Relaxed structures: Pm-3m LaPd3(110) on Fm-3m Ni(110)

1 cell of LaPd3(110) on 3 of Ni(110), with [001] along [1-1-2]; the film is strained by +1.6% and +1.6% in the plane and −1.1% along its normal. The learned potential PET-MAD placed the film on the substrate, for up to three pairs of terminations. DFT then relaxed up to 6 Å on each side of the interface, with the rest of the substrate held and the rest of the film rigid, and the same atoms of each slab alone.

The strained slab of Pm-3m LaPd3(110) alone (4 La and 12 Pd atoms), relaxed in r2SCAN+rVV10:
16
Lattice="2.4529 3.469 0 -4.9059 3.469 0 0 0 23.04" pbc="T T F"
Pd -0.911 2.525 6.537
Pd -3.562 4.401 6.537
La -1.012 5.196 7.602
Pd 1.443 3.463 7.77
Pd -1.042 2.617 9.251
Pd -3.432 4.307 9.25
La 1.442 3.462 10.634
Pd -1.01 5.197 10.64
Pd -1.004 2.59 12.106
Pd -3.466 4.331 12.1
La -1.015 5.194 13.523
Pd 1.441 3.463 13.632
Pd -0.964 2.561 15.1
Pd -3.511 4.362 15.097
Pd -1.013 5.193 16.281
La 1.442 3.464 16.484

The interface (4 La, 30 Ni and 12 Pd atoms), relaxed in r2SCAN+rVV10:
46
Lattice="2.4529 3.469 0 -4.9059 3.469 0 0 0 38.4" pbc="T T F"
Ni -1.226 1.734 7.625
Ni 1.226 1.735 7.625
Ni -1.226 5.204 7.625
Ni 0 0 8.851
Ni -2.453 3.469 8.851
Ni 0 3.469 8.851
Ni -1.226 1.734 10.078
Ni 1.227 1.734 10.078
Ni -1.226 5.204 10.078
Ni 0 0 11.304
Ni -2.453 3.469 11.304
Ni 0 3.469 11.304
Ni -1.226 1.734 12.531
Ni 1.226 1.735 12.531
Ni -1.226 5.204 12.531
Ni 0.003 3.468 13.748
Ni 0.001 0.001 13.763
Ni -2.453 3.47 13.754
Ni -1.219 1.732 14.975
Ni 1.225 1.733 14.991
Ni -1.226 5.201 14.971
Ni -0.001 0.002 16.231
Ni -2.449 3.465 16.193
Ni 0.011 3.472 16.184
Ni -1.228 5.197 17.401
Ni -1.191 1.75 17.459
Ni 1.219 1.742 17.488
Ni -2.466 3.443 18.605
Ni 0.039 3.517 18.565
Ni -2.453 6.916 18.659
Pd -1.237 5.14 19.964
La -0.654 1.983 20.79
Pd -3.161 3.895 21.158
Pd 1.842 2.915 22.45
Pd -0.543 4.557 22.52
Pd -0.573 2.001 23.851
La -3.039 3.735 23.97
Pd 1.866 2.873 25.373
Pd -0.587 4.607 25.373
La -0.592 2.007 26.801
Pd -3.019 3.726 26.883
Pd 1.933 2.826 28.198
Pd -0.639 4.644 28.347
Pd -0.687 2.073 29.576
La -3.084 3.772 29.902
Pd 1.412 3.186 30.795

The strained slab of Pm-3m LaPd3(110) alone (4 La and 12 Pd atoms), relaxed in r2SCAN+rVV10:
16
Lattice="2.4529 3.469 0 -4.9059 3.469 0 0 0 24" pbc="T T F"
Pd -0.99 4.886 6.584
La -0.604 2.024 7.482
Pd -3.119 3.791 7.782
Pd 1.841 2.891 9.019
Pd -0.508 4.556 9.159
Pd -0.553 1.984 10.471
La -3.023 3.733 10.578
Pd 1.883 2.866 11.994
Pd -0.57 4.6 11.994
La -0.576 2 13.421
Pd -3.003 3.719 13.504
Pd 1.95 2.819 14.819
Pd -0.622 4.637 14.968
Pd -0.67 2.066 16.197
La -3.068 3.766 16.523
Pd 1.429 3.179 17.416

The interface (4 La, 30 Ni and 12 Pd atoms), relaxed in r2SCAN+rVV10:
46
Lattice="2.4529 3.469 0 -4.9059 3.469 0 0 0 35.84" pbc="T T F"
Ni -1.226 1.734 6.52
Ni 1.226 1.735 6.52
Ni -1.226 5.204 6.52
Ni 0 0 7.747
Ni -2.453 3.469 7.747
Ni 0 3.469 7.747
Ni -1.226 1.734 8.973
Ni 1.227 1.734 8.973
Ni -1.226 5.204 8.973
Ni 0 0 10.2
Ni -2.453 3.469 10.2
Ni 0 3.469 10.2
Ni -1.226 1.734 11.426
Ni 1.226 1.735 11.426
Ni -1.226 5.204 11.426
Ni 0.001 0.001 12.651
Ni -2.454 3.469 12.651
Ni 0 3.469 12.658
Ni -1.226 1.735 13.869
Ni -3.673 5.208 13.866
Ni -1.233 5.2 13.867
Ni 0.009 0.012 15.086
Ni -2.462 3.458 15.086
Ni 0 3.47 15.107
Ni -1.227 1.736 16.325
Ni -3.65 5.227 16.342
Ni -1.256 5.182 16.343
Ni 0.023 0.092 17.472
Ni -2.476 3.38 17.473
Ni -0.001 3.47 17.57
Pd -1.227 1.736 18.962
La -2.459 5.21 19.372
Pd 0.106 0.784 21.038
Pd -2.562 2.701 21.033
La -0.002 3.479 22.264
Pd -2.454 5.213 22.392
Pd -0.02 0.893 23.813
Pd -2.435 2.599 23.811
Pd -0.001 3.482 25.256
La -2.453 5.215 25.312
Pd -0.049 0.915 26.634
Pd -2.4 2.578 26.631
Pd -2.452 5.217 28.161
La -0.003 3.48 28.337
Pd 0.09 0.815 29.357
Pd -2.546 2.678 29.354

The strained slab of Pm-3m LaPd3(110) alone (4 La and 12 Pd atoms), relaxed in r2SCAN+rVV10:
16
Lattice="2.4529 3.469 0 -4.9059 3.469 0 0 0 23.04" pbc="T T F"
La -2.451 5.219 6.604
Pd 0.001 3.483 6.745
Pd 0.023 0.867 7.929
Pd -2.472 2.631 7.929
Pd -2.45 5.218 9.419
La 0.003 3.484 9.54
Pd 0.023 0.868 10.897
Pd -2.47 2.632 10.896
Pd 0.003 3.486 12.377
La -2.45 5.219 12.433
Pd -0.046 0.919 13.755
Pd -2.397 2.582 13.752
Pd -2.449 5.221 15.282
La 0 3.484 15.458
Pd 0.093 0.819 16.477
Pd -2.542 2.682 16.474
